Relaxed surfaces of PrSe3SnNa (P3m1)

Miller indices refer to the conventional cell with roughly a = 4.3 Å, c = 10.7 Å. A slab's termination, or an adsorbate's site, needn't be the most stable one. Unless it was free, the lattice is the bulk crystal's, which may come from another functional.

A (01-12) slab (5 Na, 5 Pr, 15 Se and 5 Sn atoms), relaxed in r2SCAN+rVV10 with the first 6 atoms held:
30
Lattice="4.2427 0 0 0 12.9535 0 0 0 27.8997" pbc="T T F"
Sn 0 8.751 13.832
Se 2.121 2.079 13.966
Pr 0 4.156 14.022
Se 2.121 10.691 13.982
Na 0 12.87 13.969
Se 2.121 6.248 14.068
Se 2.121 10.805 7.816
Se 2.121 1.925 8.03
Na 0 8.721 7.981
Sn 0 4.516 8.091
Se 2.121 6.413 8.094
Pr 0 12.75 8.093
Se 0 4.127 10.904
Sn 2.121 6.726 10.895
Se 0 8.598 10.94
Pr 2.121 1.993 10.971
Na 2.121 10.727 10.985
Se 0 12.885 10.959
Se 0 4.146 16.918
Na 2.121 1.941 17.03
Pr 2.121 6.2 17.095
Se 0 8.3 17.079
Sn 2.121 10.816 17.112
Se 0 12.742 17.15
Se 2.121 1.992 19.897
Pr 0 8.414 19.939
Sn 0 0.188 19.953
Na 0 4.07 19.984
Se 2.121 6.3 20.048
Se 2.121 10.393 20.012

A (11-20) slab (5 Na, 5 Pr, 15 Se and 5 Sn atoms), relaxed in r2SCAN+rVV10:
30
Lattice="7.3485 0 0 0 10.6674 0 0 0 24.0453" pbc="T T F"
Se 1.181 9.058 7.726
Se 5.829 1.707 7.807
Sn 1.595 3.913 7.904
Se 3.766 5.371 7.929
Pr 3.542 10.653 7.893
Na 6.259 7.159 7.988
Pr 7.238 0.041 9.766
Sn 4.98 3.701 9.778
Se 0.13 5.258 9.788
Na 2.408 7.206 9.847
Se 4.796 8.984 9.844
Se 2.413 1.745 9.853
Se 6.034 1.578 12.023
Sn 1.441 4.006 12.023
Se 3.634 5.506 12.023
Na 6.128 7.13 12.023
Se 1.104 9.046 12.023
Pr 3.6 10.604 12.023
Se 2.413 1.745 14.193
Na 2.408 7.206 14.199
Se 4.796 8.984 14.201
Pr 7.238 0.041 14.279
Sn 4.98 3.701 14.268
Se 0.13 5.258 14.257
Sn 1.595 3.913 16.142
Se 3.766 5.371 16.116
Na 6.259 7.159 16.058
Se 5.829 1.707 16.238
Pr 3.542 10.653 16.152
Se 1.181 9.058 16.319

A (01-13) slab (5 Na, 5 Pr, 15 Se and 5 Sn atoms), relaxed in r2SCAN+rVV10 with the first 12 atoms held:
30
Lattice="4.2427 0 0 -2.1213 15.3393 0 0 0 27.6105" pbc="T T F"
Na 0 13.802 11.487
Se 2.121 11.669 11.93
Sn 0 9.737 12.165
Se 2.121 7.33 12.89
Pr 0 5.27 13.258
Se 2.121 3.222 13.613
Na 0 1.103 14.042
Se 0 14.309 14.485
Sn 2.121 12.377 14.72
Se 0 9.97 15.446
Pr 2.121 7.91 15.814
Se 0 5.863 16.168
Se 2.121 1.802 7.842
Pr 2.121 15.176 8.333
Se 0 13.162 8.514
Na 2.121 11.248 8.951
Se 0 8.991 9.547
Sn 2.121 7.099 9.954
Se 0 4.787 10.386
Pr 2.121 2.659 10.55
Se 0 0.628 11.135
Na 2.121 3.672 16.487
Se 0 1.537 16.95
Sn 0 14.893 17.226
Se 2.121 12.586 17.972
Pr 0 10.61 18.227
Se 2.121 8.553 18.726
Na 0 6.32 19.048
Se 2.121 4.043 19.368
Sn 0 2.294 19.597

A (01-11) slab (8 Na, 8 Pr, 24 Se and 8 Sn atoms), relaxed in r2SCAN+rVV10 with the first 18 atoms held:
48
Lattice="8.4853 0 0 -2.1213 11.2824 0 0 0 29.4559" pbc="T T F"
Na 2.121 9.591 12.491
Na 6.364 9.591 12.491
Se 2.121 0.393 13.068
Se 6.364 0.393 13.068
Pr 0 2.378 13.68
Pr 4.243 2.378 13.68
Se 2.121 4.382 14.285
Se 6.364 4.382 14.285
Sn 0 6.856 14.728
Sn 4.243 6.856 14.728
Se 2.121 8.685 15.393
Se 6.364 8.685 15.393
Na 0 10.787 15.965
Na 4.243 10.787 15.965
Se 0 1.589 16.542
Se 4.243 1.589 16.542
Pr 2.121 3.575 17.153
Pr 6.364 3.575 17.153
Sn 0.002 4.751 8.141
Se 2.003 6.395 8.654
Se 6.476 6.385 8.651
Na 4.255 8.427 9.088
Na -0.012 8.472 9.165
Se 2.127 10.537 9.508
Se 6.359 10.561 9.543
Pr 2.148 1.057 10.261
Pr 6.338 1.063 10.263
Se 0.002 3.197 10.736
Se 4.241 3.112 10.822
Sn 2.146 5.693 11.248
Sn 6.338 5.691 11.249
Se 4.242 7.531 11.996
Se 0 7.499 12.069
Se 4.242 5.538 17.795
Se 0.001 5.579 17.854
Sn 2.011 8.109 18.188
Sn 6.473 8.11 18.187
Se -0.001 9.9 18.753
Se 4.241 9.799 19.079
Na 0.034 0.704 19.391
Na 4.202 0.702 19.375
Se 2.063 2.845 20.108
Se 6.426 2.838 20.103
Pr 4.246 4.805 20.522
Pr -0.001 4.915 20.596
Se 2.216 6.762 21.3
Se 6.272 6.764 21.303
Sn 4.242 8.573 21.56

A (0001) slab (3 Na, 3 Pr, 9 Se and 3 Sn atoms), relaxed in r2SCAN+rVV10 with the first 9 atoms held:
18
Lattice="7.3485 0 0 3.6743 6.364 0 0 0 26.2274" pbc="T T F"
Na 2.45 0 11.094
Na 6.124 2.121 11.094
Na 2.45 4.243 11.094
Se 4.899 0 12.877
Se 1.225 2.121 12.877
Se 4.899 4.243 12.877
Pr 0 0 14.555
Pr 3.674 2.121 14.555
Pr 7.349 4.243 14.555
Sn 4.899 0 8.071
Sn 1.225 2.121 8.071
Se 7.254 0.164 9.461
Se 3.579 1.957 9.461
Se 7.538 4.243 9.461
Se 6.084 2.191 16.332
Se 2.53 4.243 16.332
Se 6.084 6.294 16.332
Sn 4.899 4.243 17.685
